Tetragonal KGaGeO4 from first principles

This crystal was modelled from NaGaGeO4 (I-4; itself a constructed crystal) by replacing Na by K.

Quantum ESPRESSO relaxed the cell in PBEsol, with GBRV 1.5 ultrasoft PBEsol pseudopotentials, cutoffs of 50 Ry for the orbitals and 400 Ry for the density, and Gaussian smearing of 0.02 eV. That geometry also served for the hybrid HSE06 (VASP). A copy was also relaxed with the machine-learned potential MACE-MPA-0 and r2SCAN (VASP).

Computing times, on virtual CPUs of a shared Intel Xeon server
Method | k-points | One run
PBEsol (Quantum ESPRESSO) | 7×7×7 | 3.5 min on 2 CPUs
r2SCAN (VASP) | 7×7×7 | not given
M11-L (VASP) | 7×7×7 | not given
DD-RSH-CAM (VASP) | 4×4×4 | not given
HSE06 (VASP) | 4×4×4 | not given
RPA@r2SCAN (VASP) | n/a | not given
HSE06+BSE (VASP) | 6×6×6 | not given
MACE-MPA-0 | n/a | under 1 s on 1 CPU
One run is the wall time to compute the 7-atom cell from scratch, at fixed geometry with those k-points, plus any analysis of its bands, orbitals and charges, which differs between methods. One run of DD-RSH-CAM (VASP) leaves out the run for its permittivity. Semilocal runs correct the energies, forces and stresses of HSE06 (VASP) for a coarse k-mesh, and a single run's time leaves them out. The time of a method with +BSE in its name includes its semilocal bands and screening, but not the run whose gap it borrows. The RPA's time for a cell covers about twenty starts of its program, on the primitive cell and several k-meshes, which count as one run.

The HSE06 k-mesh is coarse, which can put its gap about 0.05 eV off.

The crystal is tetragonal, I-4 (No. 82), with a = 5.483 Å, c = 7.418 Å. Its sites are O 8g (0.371, 0.264, 0.130); K 2a (0, 0, 0); Ga 2d (1/2, 0, 1/4); Ge 2b (0, 0, 1/2). K has 4 O at 2.68 Å; Ga has 4 O at 1.84 Å; Ge has 4 O at 1.76 Å.

Band gap (eV): PBEsol gives 3.56, HSE06 gives 5.37, r2SCAN gives 4.18
Formation energy (eV/atom): PBEsol gives −1.878, MACE-MPA-0 gives −1.987, r2SCAN gives −2.018
Volume per atom (Å³): PBEsol gives 15.93, MACE-MPA-0 gives 16.97, r2SCAN gives 16.11
Bulk modulus (GPa): PBEsol gives 46, MACE-MPA-0 gives 46, r2SCAN gives 48
Harmonic-mean electron mass (m_e): PBEsol gives 0.440, HSE06 gives 0.434, r2SCAN gives 0.438
Shear modulus (GPa): PBEsol gives 22, MACE-MPA-0 gives 23, r2SCAN gives 23

In PBEsol the gap is indirect; the valence edge is mainly O p. The hybrid DD-RSH-CAM in the program VASP disagrees on the band gap, giving 7.75 eV. Excitons were added by the Bethe-Salpeter equation (HSE06+BSE, in VASP), on PBEsol bands moved rigidly to the gap of HSE06. In tests, such excitons' binding energies lay up to 35% above those of published calculations. The ions are held still. In a polar crystal their screening weakens the real binding, at times severalfold if it is well under 1 eV. The equation's k-mesh and limited bands can put its refractive index 5% off, or 10% near the absorption edge. HSE06's gap is often 1 to 3 eV too narrow in a wide-gap crystal, and about 1 eV in a thin film, which puts the excitons too low by as much, and an index up to 15% too high. In HSE06+BSE, the lowest direct exciton's binding energy is 0.84 eV, the lowest bright exciton's energy is 4.73 eV and the mean refractive index at 589 nm is 1.79. The binding energy counts from the smallest direct gap, and that exciton is dark or weak.

At 0 K, PBEsol finds no imaginary vibration at the zone centre. The RPA's numerical error is about 5 meV per atom in a crystal with a clear gap and 15 in one without, or at times three times that, so it doesn't resolve smaller differences. In RPA@r2SCAN (VASP), at the PBEsol geometry and so with some strain energy, this crystal's formation energy from the elements is −2.045 eV/atom.